Relaxed structures from a DFT study of the aqueous cleavage of the Si-C bond of Si(OSiH3)3-CH3 (a cluster model of a low-k organosilicate) by F⁻; 3 further explicit waters

They can include metastable forms and fragments. Learned potentials proposed many of the starting structures.

The reactants' complex (1 C, 1 F, 18 H, 6 O and 4 Si atoms, charge -1, singlet), relaxed in B3LYP-D4 in a continuum of water:
30
pbc="F F F"
Si -3.904 -0.011 -0.151
O -2.269 0.159 -0.176
Si -0.746 -0.37 0.054
O -0.129 0.39 1.369
Si -0.287 1.869 2.107
O 0.115 0.15 -1.257
Si -0.294 0.835 -2.719
C -0.632 -2.189 0.252
F 3.88 -0.458 0.51
O 2.233 -1.057 2.442
O 2.573 1.694 -0.194
O 2.597 -1.585 -1.472
H -4.453 0.564 -1.4
H -4.258 -1.448 -0.057
H -4.451 0.716 1.018
H 0.874 2.045 3.004
H -1.544 1.889 2.891
H -0.323 2.942 1.086
H 0.941 0.879 -3.529
H -1.322 0.006 -3.389
H -0.816 2.204 -2.501
H -1.224 -2.516 1.121
H -1.018 -2.696 -0.646
H 0.413 -2.499 0.406
H 1.408 -0.627 2.158
H 2.88 -0.839 1.716
H 3.11 0.905 0.093
H 1.753 1.296 -0.526
H 1.778 -1.064 -1.488
H 3.115 -1.185 -0.721

The products' complex (1 C, 1 F, 18 H, 6 O and 4 Si atoms, charge -1, singlet), relaxed in B3LYP-D4 in a continuum of water:
30
pbc="F F F"
Si 1.176 -1.624 -2.602
O 0.097 -1.087 -1.488
Si 0.079 -0.996 0.183
O -1.45 -0.156 0.165
Si -2.548 -0.007 -1.038
O 0.819 0.281 0.96
Si 2.364 0.572 1.433
C 0.848 2.585 -1.575
F 1.62 -1.876 0.211
O -1.928 1.264 2.427
O -1.884 -1.393 3.44
O -0.599 -2.242 1.093
H 2.482 -0.93 -2.487
H 0.599 -1.32 -3.936
H 1.391 -3.089 -2.508
H -2.087 0.877 -2.139
H -3.764 0.61 -0.443
H -2.936 -1.319 -1.618
H 2.382 1.939 2.011
H 2.816 -0.38 2.48
H 3.317 0.533 0.297
H 0.65 1.567 -1.934
H 0.735 3.301 -2.402
H 0.135 2.828 -0.774
H -1.711 0.81 1.573
H -1.117 1.737 2.665
H -1.945 -0.434 3.243
H -1.455 -1.754 2.633
H 0.041 -2.936 1.309
H 1.873 2.639 -1.18

An intermediate (1 C, 1 F, 18 H, 6 O and 4 Si atoms, charge -1, singlet), relaxed in B3LYP-D4 in a continuum of water:
30
pbc="F F F"
Si 3.107 -2.138 -0.106
O 1.55 -1.683 0.136
Si 0.773 -0.197 0.256
O -0.821 -1.047 0.209
Si -1.145 -2.644 0.336
O 0.351 0.602 -1.183
Si -0.757 0.191 -2.336
C 0.454 0.597 1.923
F 2.335 0.616 0.148
O -2.803 0.681 0.879
O -2.074 3.271 0.06
O 0.605 3.326 -0.895
H 3.997 -1.716 1.003
H 3.114 -3.622 -0.168
H 3.647 -1.616 -1.387
H -0.593 -3.245 1.579
H -0.658 -3.437 -0.823
H -2.625 -2.791 0.386
H -0.456 1.053 -3.508
H -0.619 -1.225 -2.753
H -2.155 0.453 -1.927
H -0.328 0.085 2.5
H 0.128 1.64 1.769
H 1.376 0.636 2.523
H -2.813 0.684 1.847
H -2.095 0.029 0.638
H -2.26 2.345 0.335
H -1.137 3.278 -0.23
H 1.246 3.525 -0.196
H 0.657 2.349 -1.013

A reactant or product on its own (1 C, 12 H, 3 O and 4 Si atoms, singlet), relaxed in B3LYP-D4 in a continuum of water:
20
pbc="F F F"
C -0.436 2.514 -1.015
Si -0.142 0.832 -0.345
O -1.552 0.116 0.077
Si -2.288 -0.923 1.121
O 0.814 0.897 0.982
Si 1.932 0.108 1.898
O 0.594 -0.116 -1.459
Si 0.783 -1.652 -2.021
H 0.515 2.979 -1.32
H -0.908 3.155 -0.255
H -1.099 2.469 -1.893
H -1.984 -0.538 2.52
H -1.806 -2.304 0.877
H -3.748 -0.852 0.884
H 2.375 1.025 2.972
H 1.325 -1.108 2.493
H 3.09 -0.284 1.059
H -0.543 -2.267 -2.273
H 1.557 -1.586 -3.281
H 1.519 -2.465 -1.022

A reactant or product on its own (1 F, 9 H, 3 O and 4 Si atoms, singlet), relaxed in B3LYP-D4 in a continuum of water:
17
pbc="F F F"
F -1.086 2.367 -0.563
Si -0.433 0.937 -0.238
O 0.934 1.213 0.558
Si 2.558 0.988 0.772
O -1.49 0.125 0.658
Si -1.911 -0.629 2.069
O -0.168 0.209 -1.644
Si -0.313 -1.086 -2.662
H 3.202 2.317 0.859
H 2.765 0.236 2.03
H 3.104 0.226 -0.376
H -2.403 -1.984 1.737
H -2.98 0.158 2.723
H -0.724 -0.715 2.952
H 1.004 -1.755 -2.765
H -0.735 -0.583 -3.988
H -1.322 -2.026 -2.122
